Relaxed structures: Fd-3m HfW2(100) on P4/nmm CuMnAs(001)

1 cell of HfW2(100) on 2 of CuMnAs(001), with [01-1] along [110]; the film is strained by −0.1% and −0.1% in the plane and +0.1% along its normal. The learned potential PET-MAD placed the film on the substrate, for up to three pairs of terminations. DFT then relaxed up to 6 Å on each side of the interface, with the rest of the substrate held and the rest of the film rigid, and the same atoms of each slab alone.

The interface (8 As, 8 Cu, 7 Hf, 8 Mn and 14 W atoms), relaxed in r2SCAN+rVV10:
45
Lattice="3.7767 3.7767 0 -3.7767 3.7767 0 0 0 38.4" pbc="T T F"
As 0 0 6.867
As 0 3.777 6.867
Mn -1.888 1.888 7.341
Mn 1.888 1.888 7.341
Mn 0 0 9.351
Mn 0 3.777 9.351
As -1.888 1.888 9.825
As 1.888 1.888 9.825
Cu 0 1.888 11.481
Cu -1.888 3.777 11.481
Cu 1.888 3.777 11.481
Cu 0 5.665 11.481
As 0.004 0.004 13.163
As 0.005 3.782 13.169
Mn -1.875 1.902 13.601
Mn 1.895 1.895 13.612
Mn 0.004 0.006 15.655
Mn 0.018 3.798 15.703
As -1.87 1.909 16.102
As 1.899 1.902 16.104
Cu 0.034 1.819 17.749
Cu -1.959 3.812 17.749
Cu 1.917 3.733 17.774
Cu -0.047 5.696 17.774
W -1.885 1.894 19.534
W -0.06 3.719 19.592
Hf 0.922 0.924 20.349
W 1.875 3.747 21.341
W -0.032 5.654 21.341
Hf -0.965 2.814 22.322
W 1.868 1.87 23.236
W 3.754 3.756 23.229
Hf 0.925 4.703 24.204
W -0.02 1.87 25.132
W -1.909 3.759 25.132
Hf 2.812 2.815 26.078
W -0.021 3.757 27.025
W 1.872 5.65 27.024
Hf 0.925 0.928 27.98
W 1.871 3.76 28.913
W -0.02 5.649 28.913
Hf -0.963 2.815 29.843
W 1.865 1.865 30.782
W -0.007 7.545 30.786
Hf 0.927 4.708 31.498

The strained slab of Fd-3m HfW2(100) alone (7 Hf and 14 W atoms), relaxed in r2SCAN+rVV10:
21
Lattice="3.7767 3.7767 0 -3.7767 3.7767 0 0 0 25.6" pbc="T T F"
W -1.838 1.936 6.856
W -0.081 3.7 6.855
Hf 0.929 0.93 7.697
W 1.876 3.759 8.575
W -0.02 5.655 8.575
Hf -0.96 2.818 9.564
W 1.872 1.873 10.49
W 3.761 3.762 10.49
Hf 0.928 4.706 11.438
W -0.016 1.874 12.382
W -1.905 3.762 12.382
Hf 2.816 2.818 13.328
W -0.017 3.761 14.275
W 1.876 5.654 14.274
Hf 0.929 0.931 15.23
W 1.875 3.763 16.163
W -0.016 5.652 16.162
Hf -0.959 2.819 17.093
W -1.908 5.645 18.031
W -0.003 7.548 18.035
Hf 0.931 4.711 18.747

The interface (8 As, 8 Cu, 7 Hf, 8 Mn and 14 W atoms), relaxed in r2SCAN+rVV10:
45
Lattice="3.7767 3.7767 0 -3.7767 3.7767 0 0 0 38.4" pbc="T T F"
As 0 0 6.959
As 0 3.777 6.959
Mn -1.888 1.888 7.434
Mn 1.888 1.888 7.434
Mn 0 0 9.443
Mn 0 3.777 9.443
As -1.888 1.888 9.918
As 1.888 1.888 9.918
Cu 0 1.888 11.573
Cu -1.888 3.777 11.573
Cu 1.888 3.777 11.573
Cu 0 5.665 11.573
As -0.011 3.766 13.224
As 3.768 3.768 13.283
Mn 1.881 5.657 13.636
Mn -1.899 5.653 13.777
Mn -0.001 3.772 15.704
Mn -0.03 7.521 15.825
As 1.79 5.564 16.086
As -1.869 5.681 16.345
Cu -0.161 1.974 17.643
Cu -1.797 3.612 17.643
Cu 1.928 3.688 18.253
Cu -0.083 5.7 18.252
Hf -2.885 4.664 19.602
W 1.858 5.63 20.039
W -0.042 3.73 20.068
Hf -0.993 6.556 21.171
W -0.061 1.849 22.073
W -1.924 3.711 22.073
Hf 0.893 4.665 22.99
W -1.941 5.608 23.958
W -0.054 7.495 23.955
Hf -0.998 2.774 24.894
W 1.835 3.719 25.84
W -0.054 5.607 25.84
Hf -2.886 4.662 26.809
W -0.051 3.72 27.741
W 1.834 5.605 27.741
Hf -0.995 6.551 28.696
W -0.051 1.833 29.643
W -1.934 3.713 29.642
Hf 0.895 4.664 30.521
W 3.655 3.655 31.37
W -1.866 5.683 31.365

The strained slab of Fd-3m HfW2(100) alone (7 Hf and 14 W atoms), relaxed in r2SCAN+rVV10:
21
Lattice="3.7767 3.7767 0 -3.7767 3.7767 0 0 0 25.6" pbc="T T F"
Hf 0.862 0.863 6.855
W -0.06 3.717 7.563
W 1.785 5.562 7.563
Hf 2.751 2.751 8.549
W -0.088 1.812 9.434
W -1.964 3.689 9.433
Hf 0.862 4.639 10.38
W 1.803 1.803 11.331
W 3.698 3.698 11.331
Hf -1.026 2.751 12.271
W 1.807 3.695 13.217
W -0.082 5.583 13.217
Hf -2.914 4.639 14.187
W -0.079 3.696 15.118
W 1.806 5.582 15.118
Hf -1.023 6.528 16.074
W -0.079 1.809 17.02
W -1.962 3.69 17.02
Hf 0.867 4.64 17.898
W 1.883 1.883 18.743
W 3.627 3.631 18.747

The interface (8 As, 8 Cu, 7 Hf, 8 Mn and 14 W atoms), relaxed in r2SCAN+rVV10:
45
Lattice="3.7767 3.7767 0 -3.7767 3.7767 0 0 0 38.4" pbc="T T F"
Cu 0 1.888 6.877
Cu -1.888 3.777 6.877
Cu 1.888 3.777 6.877
Cu 0 5.665 6.877
As 0 0 8.532
As 0 3.777 8.532
Mn -1.888 1.888 9.007
Mn 1.888 1.888 9.007
Mn 0 0 11.016
Mn 0 3.777 11.016
As -1.888 1.888 11.491
As 1.888 1.888 11.491
Cu -0.003 1.894 13.15
Cu -1.893 3.781 13.141
Cu 1.883 3.78 13.15
Cu -0.005 5.67 13.141
As -0.009 0.008 14.802
As -0.005 3.781 14.805
Mn -1.91 1.91 15.25
Mn 1.886 1.89 15.289
Mn -3.744 3.744 17.332
Mn 0.023 3.754 17.331
As -1.834 1.835 17.713
As 1.858 1.919 17.804
W -1.815 3.731 19.526
W 0.045 5.592 19.526
Hf 0.982 2.794 20.384
W 1.943 5.61 21.378
W 0.045 7.507 21.354
Hf -0.906 4.681 22.319
W 0.051 1.845 23.246
W 1.93 3.725 23.246
Hf 0.989 6.563 24.21
W 0.045 3.731 25.149
W -1.843 5.619 25.149
Hf 2.878 4.675 26.095
W -1.839 3.734 27.041
W 0.045 5.618 27.042
Hf 0.99 2.788 27.997
W -1.84 1.843 28.93
W -3.731 3.732 28.929
Hf -0.897 4.676 29.86
W 0.059 1.852 30.802
W 1.931 3.725 30.799
Hf -2.784 2.791 31.515
